Relaxed point defects in TaYBe2Si2 (P-3m1)

Each is one defect in a periodic cell, named by the atoms that it adds and removes. Nearby atoms may have rearranged, and its site needn't be the most stable one. Unless it was free, the lattice is the bulk crystal's, which may come from another functional.

One Y vacancy (Be18Si18Ta9Y8), relaxed in r2SCAN:
53
Lattice="5.5778 -3.2204 -7.4075 0 6.4407 -7.4075 5.5778 3.2204 7.4075" pbc="T T T"
Si 3.756 2.169 -9.155
Si 7.399 2.169 -9.155
Si 5.578 5.324 -9.155
Si 5.578 -1.064 -9.116
Si 1.867 5.363 -9.116
Si 9.288 5.363 -9.116
Be 5.578 1.068 -8.931
Be 3.714 4.296 -8.931
Be 7.441 4.296 -8.931
Ta 5.578 3.22 -7.408
Be 5.578 -1.068 -5.884
Be 1.864 5.365 -5.884
Be 9.292 5.365 -5.884
Be 3.717 2.146 -5.831
Be 7.439 2.146 -5.831
Be 5.578 5.369 -5.831
Si 5.578 1.064 -5.699
Si 3.711 4.298 -5.699
Si 7.445 4.298 -5.699
Y 3.724 -0.009 -3.704
Y 7.432 -0.009 -3.704
Y 1.854 3.23 -3.704
Y 5.578 3.22 -3.71
Y 9.302 3.23 -3.704
Y 3.708 6.441 -3.704
Y 7.448 6.441 -3.704
Si 3.724 2.15 -1.712
Si 7.432 2.15 -1.712
Si 5.578 5.361 -1.712
Be 1.861 1.074 -1.576
Be 5.578 1.051 -1.563
Be 9.295 1.074 -1.576
Be 3.699 4.305 -1.563
Be 7.457 4.305 -1.563
Be 5.578 7.513 -1.576
Ta 0 0 0.001
Ta 3.724 0.01 0
Ta 7.432 0.01 0
Ta 1.87 3.22 0
Ta 5.578 3.22 0
Ta 9.285 3.22 0
Ta 3.724 6.431 0
Ta 7.432 6.431 0
Be 3.699 2.136 1.563
Be 7.457 2.136 1.563
Be 5.578 5.39 1.563
Si 1.822 1.052 1.747
Si 5.578 1.08 1.712
Si 9.334 1.052 1.747
Si 3.724 4.291 1.712
Si 7.432 4.291 1.712
Si 5.578 7.558 1.747
Y 5.578 3.22 3.71

One Ta vacancy (Be18Si18Ta8Y9), relaxed in r2SCAN:
53
Lattice="5.5778 -3.2204 -7.4075 0 6.4407 -7.4075 5.5778 3.2204 7.4075" pbc="T T T"
Y 5.578 3.22 -11.265
Si 3.734 2.156 -9.192
Si 7.421 2.156 -9.192
Si 5.578 5.349 -9.192
Be 5.578 1.087 -9.032
Be 3.731 4.287 -9.032
Be 7.425 4.287 -9.032
Si 5.578 -1.046 -8.946
Si 1.883 5.353 -8.946
Si 9.272 5.353 -8.946
Ta 3.638 0.139 -7.408
Ta 1.939 3.082 -7.408
Ta 5.578 3.22 -7.418
Be 5.578 -1.083 -6.144
Be 1.851 5.372 -6.144
Be 9.304 5.372 -6.144
Be 3.72 2.148 -5.783
Be 7.436 2.148 -5.783
Be 5.578 5.366 -5.783
Si 5.578 1.061 -5.702
Si 3.708 4.3 -5.702
Si 7.448 4.3 -5.702
Y 3.704 -0.025 -3.704
Y 7.452 -0.025 -3.704
Y 1.83 3.22 -3.704
Y 5.578 3.22 -3.704
Y 9.326 3.22 -3.704
Y 3.704 6.466 -3.704
Y 7.452 6.466 -3.704
Si 3.708 2.141 -1.706
Si 7.448 2.141 -1.706
Si 5.578 5.38 -1.706
Be 5.578 1.075 -1.624
Be 3.72 4.293 -1.624
Be 7.436 4.293 -1.624
Be 1.851 1.069 -1.264
Be 9.304 1.069 -1.264
Be 5.578 7.523 -1.264
Ta 3.879 0 0
Ta 7.277 0 0
Ta 5.578 3.22 0.011
Ta 1.939 3.359 0
Ta 3.638 6.302 0
Si 1.883 1.087 1.538
Si 9.272 1.087 1.538
Si 5.578 7.487 1.538
Be 3.731 2.154 1.625
Be 7.425 2.154 1.625
Be 5.578 5.353 1.625
Si 5.578 1.092 1.785
Si 3.734 4.285 1.785
Si 7.421 4.285 1.785
Y 5.578 3.22 3.858

One Be vacancy (Be17Si18Ta9Y9), relaxed in r2SCAN:
53
Lattice="5.5778 -3.2204 -7.4075 0 6.4407 -7.4075 5.5778 3.2204 7.4075" pbc="T T T"
Y 5.578 3.204 -11.081
Si 5.578 -1.073 -9.08
Si 3.718 2.151 -9.109
Si 7.438 2.151 -9.109
Si 1.863 5.365 -9.109
Si 5.578 5.367 -9.116
Si 9.293 5.365 -9.109
Be 5.578 1.073 -8.965
Be 3.718 4.293 -8.957
Be 7.438 4.293 -8.957
Ta 5.578 3.211 -7.393
Ta 3.71 6.446 -7.393
Ta 7.445 6.446 -7.393
Be 3.755 2.121 -5.828
Be 7.4 2.121 -5.828
Be 1.855 5.412 -5.828
Be 5.578 5.367 -5.827
Be 9.3 5.412 -5.828
Si 5.578 0.888 -5.746
Si 3.709 4.289 -5.7
Si 7.446 4.289 -5.7
Y 3.704 0.008 -3.674
Y 7.451 0.008 -3.674
Y 1.857 3.219 -3.694
Y 5.578 3.198 -3.72
Y 9.299 3.219 -3.694
Y 3.699 6.452 -3.72
Y 7.456 6.452 -3.72
Si 3.723 2.145 -1.702
Si 7.433 2.145 -1.702
Si 5.578 5.367 -1.731
Be 1.859 1.074 -1.557
Be 9.297 1.074 -1.557
Be 3.723 4.297 -1.577
Be 7.432 4.297 -1.577
Be 5.578 7.509 -1.577
Be 5.578 1.074 -1.55
Ta 1.898 3.242 -0.011
Ta 5.578 3.235 0.007
Ta 9.258 3.242 -0.011
Ta 3.731 6.434 0.007
Ta 7.425 6.434 0.007
Ta 5.578 9.617 -0.011
Be 3.678 2.128 1.579
Be 7.478 2.128 1.579
Be 5.578 5.367 1.584
Si 5.578 1.084 1.707
Si 1.698 1.166 1.662
Si 9.457 1.166 1.662
Si 3.715 4.292 1.719
Si 7.441 4.292 1.719
Si 5.578 7.519 1.719
Y 5.578 3.223 3.714

One Si vacancy (Be18Si17Ta9Y9), relaxed in r2SCAN:
53
Lattice="5.5778 -3.2204 -7.4075 0 6.4407 -7.4075 5.5778 3.2204 7.4075" pbc="T T T"
Y 5.584 3.225 -11.129
Si 5.583 -1.07 -9.124
Si 7.433 2.16 -9.139
Si 3.72 2.318 -9.068
Si 2.008 5.283 -9.068
Si 9.273 5.346 -9.126
Be 5.547 1.09 -9.007
Be 7.339 4.333 -9.001
Be 5.512 5.329 -8.865
Ta 5.632 3.162 -7.419
Be 5.571 5.363 -5.997
Be 3.712 2.148 -5.884
Be 1.857 5.362 -5.884
Be 9.295 5.364 -5.868
Be 5.574 -1.075 -5.833
Be 7.442 2.142 -5.84
Si 3.717 4.293 -5.778
Si 5.572 1.071 -5.726
Si 7.436 4.295 -5.735
Y 3.726 0.003 -3.721
Y 7.412 -0.014 -3.7
Y 1.863 3.223 -3.721
Y 5.572 3.221 -3.737
Y 9.288 3.247 -3.693
Y 3.716 6.436 -3.737
Y 7.41 6.425 -3.744
Si 3.727 2.137 -1.731
Si 7.407 2.137 -1.718
Si 5.574 5.365 -1.739
Be 1.858 1.039 -1.599
Be 5.563 0.969 -1.593
Be 9.292 1.071 -1.596
Be 3.712 4.29 -1.592
Be 7.466 4.31 -1.589
Be 5.606 7.532 -1.589
Ta 7.459 0.013 -0.021
Ta 3.695 0.076 -0.011
Ta 1.862 3.222 -0.012
Ta 5.564 3.23 -0.014
Ta 9.297 3.22 -0.023
Ta 3.72 6.425 -0.014
Ta 7.369 6.402 -0.003
Be 7.433 2.148 1.539
Be 3.716 2.154 1.568
Be 5.57 5.363 1.575
Si 1.854 1.07 1.681
Si 5.578 1.072 1.673
Si 9.292 1.071 1.694
Si 3.713 4.291 1.721
Si 7.438 4.285 1.698
Si 5.57 7.52 1.698
Y 5.596 3.2 3.714
Ta 5.578 3.222 7.384
